Relaxed surfaces of FeBeNi2B2 (Fmm2)

Miller indices refer to the conventional cell with roughly a = 4.0 Å, b = 7.2 Å, c = 6.8 Å. A slab's termination, or an adsorbate's site, needn't be the most stable one. Unless it was free, the lattice is the bulk crystal's, which may come from another functional.

A (001) slab (8 B, 4 Be, 4 Fe and 8 Ni atoms, net moment 2.4 μB), relaxed in r2SCAN with the first 9 atoms held:
24
Lattice="4.1326 0 0 -2.1277 3.5428 0 0 0 26.623" pbc="T T F"
Fe 1.002 1.771 11.627
B 2.066 0 12.156
B -1.064 1.771 12.156
Be 0 0 12.747
Ni 2.031 1.189 13.876
Ni -0.026 2.354 13.876
Fe 0 0 15.03
B 2.066 0 15.559
B -1.064 1.771 15.559
Ni 2.01 1.201 7.236
Ni -0.005 2.341 7.236
Fe 0 0 8.023
B 2.066 0 8.776
B -1.064 1.771 8.776
Be 1.002 1.771 9.389
Ni 3.099 0.585 10.448
Ni -1.094 2.958 10.448
Be 1.002 1.771 16.318
Ni 3.097 0.586 17.271
Ni -1.092 2.956 17.271
Fe 1.002 1.771 18.601
B 2.066 0 18.998
B -1.064 1.771 18.998
Be 0 0 19.278

A (131) slab (24 B, 12 Be, 12 Fe and 24 Ni atoms), relaxed in r2SCAN with the first 24 atoms held:
72
Lattice="7.0867 0 0 -3.5791 7.1127 0 0 0 25.0131" pbc="T T F"
B 3.687 2.479 11.024
B -1.646 6.035 11.024
Be 0.143 3.045 11.196
Be 1.897 6.601 11.196
Ni 0.743 0.573 11.51
Ni 3.122 0.564 11.537
Ni 2.497 4.129 11.51
Ni 4.876 4.121 11.537
Fe 5.476 1.673 11.859
Fe 0.143 5.23 11.859
B 1.933 2.179 12.012
B 3.687 5.735 12.012
B 0.179 1.879 13.001
B 1.933 5.435 13.001
Be 3.722 2.444 13.172
Be -1.61 6.001 13.172
Ni -1.01 3.529 13.487
Ni 1.369 3.521 13.514
Ni 0.743 7.085 13.487
Ni 3.122 7.077 13.514
Fe 1.969 1.073 13.836
Fe 3.722 4.629 13.836
B 5.512 1.579 13.989
B 0.179 5.135 13.989
B 1.787 0.322 7.321
B 3.541 3.879 7.321
Be 5.391 0.764 7.462
Ni 0.546 1.945 7.483
Ni 3.028 1.903 7.545
Be 0.058 4.321 7.462
Ni -2.305 5.459 7.545
Ni 2.3 5.501 7.483
B 1.867 3.496 7.773
B -3.466 7.052 7.773
Fe 5.306 2.97 7.922
Fe -0.027 6.526 7.922
B 0.029 3.08 9.055
B 1.783 6.637 9.055
Be 1.939 0.103 9.383
Be 3.693 3.659 9.383
Ni -0.464 1.146 9.526
Ni 4.222 1.22 9.515
Ni 1.29 4.703 9.526
Ni -1.111 4.777 9.515
Fe 1.879 2.287 9.846
Fe 3.633 5.844 9.846
B 5.459 2.777 10.054
B 0.126 6.333 10.054
B 3.761 1.298 14.983
B -1.572 4.854 14.983
Be 0.229 1.799 15.202
Be 1.983 5.355 15.202
Ni 4.966 2.916 15.505
Ni 2.567 2.996 15.498
Ni -0.367 6.472 15.505
Ni -2.765 6.553 15.498
Fe 5.556 0.44 15.745
Fe 0.224 3.996 15.745
B 2.098 1.02 15.974
B 3.852 4.576 15.974
Be 3.894 1.224 17.084
Be -1.439 4.78 17.084
B 0.119 0.673 17.2
B 1.872 4.229 17.2
Ni -1.007 2.342 17.518
Ni 1.408 2.256 17.458
Ni 3.162 5.813 17.458
Ni 0.747 5.899 17.518
B 5.564 0.339 17.772
Fe 3.744 3.436 17.778
B 0.231 3.896 17.772
Fe -1.589 6.992 17.778

A (111) slab (16 B, 8 Be, 8 Fe and 16 Ni atoms), relaxed in r2SCAN with the first 20 atoms held:
48
Lattice="4.1326 0 0 -2.1277 7.6729 0 0 0 25.6558" pbc="T T F"
B 3.192 2.069 10.457
B 0.061 5.906 10.457
Ni 3.227 0.028 10.734
Ni 0.096 3.864 10.734
Ni 2.154 3.326 11.767
Ni -0.976 7.163 11.767
B 2.189 1.252 12.028
B -0.941 5.088 12.028
Be 0.123 1.776 12.301
Be 1.125 5.612 12.301
Fe 0.123 3.801 13.355
Fe 1.125 7.638 13.355
B 1.187 0.434 13.599
B 2.189 4.27 13.599
Ni 2.224 2.228 13.877
Ni -0.906 6.065 13.877
Ni 0.149 1.691 14.91
Ni 1.152 5.527 14.91
B 1.187 3.452 15.17
B -1.943 7.289 15.17
Fe 3.106 3.197 7.083
Fe -0.024 7.034 7.083
B 1.071 3.736 7.414
B -2.059 7.572 7.414
Ni 1.07 1.712 7.587
Ni 2.072 5.548 7.587
Ni 3.136 1.133 8.611
Ni 0.005 4.97 8.611
B 0.087 2.888 8.892
B 1.089 6.725 8.892
Be 2.158 3.407 9.221
Be -0.972 7.243 9.221
Fe 1.123 1.592 10.223
Fe 2.126 5.428 10.223
Be 2.246 0.142 15.42
Be -0.884 3.978 15.42
Fe 2.296 2.165 16.422
Fe -0.834 6.002 16.422
B 0.228 2.667 16.747
B 1.231 6.503 16.747
Ni 0.333 0.614 17.065
Ni 1.335 4.451 17.065
Ni 2.396 0.056 18.069
Ni -0.734 3.892 18.069
B 3.347 1.898 18.169
B 0.217 5.735 18.169
Be 1.345 2.408 18.372
Be 2.348 6.244 18.372

A (113) slab (24 B, 12 Be, 12 Fe and 24 Ni atoms), relaxed in r2SCAN with the first 24 atoms held:
72
Lattice="4.1326 0 0 -2.2506 12.6208 0 0 0 24.6479" pbc="T T F"
B 3.192 0.11 10.891
B 2.066 6.42 10.891
Ni 1.099 3.019 11.07
Ni -0.026 9.33 11.07
Be 1.125 0.429 11.389
Fe 3.13 4.643 11.401
Be 0 6.739 11.389
Fe 2.005 10.954 11.401
Ni 3.157 2.039 11.698
Ni 2.031 8.349 11.698
B 1.064 4.928 11.846
B -0.061 11.239 11.846
B 0.061 3.437 12.802
B -1.064 9.747 12.802
Ni 3.227 0.036 12.981
Ni 2.101 6.346 12.981
Fe 1.125 1.66 13.312
Be 2.128 3.755 13.299
Fe 0 7.97 13.312
Be 1.002 10.066 13.299
Ni 0.026 5.366 13.609
Ni -1.099 11.676 13.609
B 3.192 1.945 13.757
B 2.066 8.255 13.757
B -0.98 6.166 7.185
B -2.105 12.476 7.185
Be 2.176 0.224 7.397
Be 1.05 6.535 7.397
Ni 2.118 2.898 7.47
Fe 0.071 4.365 7.502
B 2.124 4.861 7.47
Ni 0.992 9.208 7.47
Fe -1.055 10.676 7.502
B 0.999 11.171 7.47
Ni -0.017 1.682 7.868
Ni -1.143 7.992 7.868
B 0.95 3.051 9.026
B -0.175 9.361 9.026
Ni -0.981 5.999 9.236
Ni -2.106 12.309 9.236
Fe 2.124 1.289 9.46
Be 3.043 3.477 9.461
Fe 0.998 7.599 9.46
Be 1.918 9.788 9.461
Ni 1.058 4.993 9.769
Ni -0.067 11.304 9.769
B 0.046 1.615 9.921
B -1.08 7.926 9.921
B 2.195 0.472 14.732
B 1.07 6.783 14.732
Ni 0.087 3.388 14.907
Ni -1.038 9.699 14.907
Fe 2.149 5.007 15.205
Fe 1.024 11.317 15.205
Be 0.154 0.842 15.279
Be -0.971 7.152 15.279
Ni 2.141 2.424 15.458
Ni 1.016 8.735 15.458
B 0.134 5.327 15.675
B -0.992 11.637 15.675
Ni 2.277 0.477 16.808
B 3.167 3.745 16.784
Ni 1.152 6.788 16.808
B 2.041 10.055 16.784
Be 1.127 4.162 17.072
Be 0.002 10.472 17.072
Fe 0.136 2.035 17.264
Ni -0.903 5.651 17.303
Fe -0.989 8.345 17.264
Ni -2.028 11.961 17.303
B 2.203 2.397 17.458
B 1.077 8.708 17.458
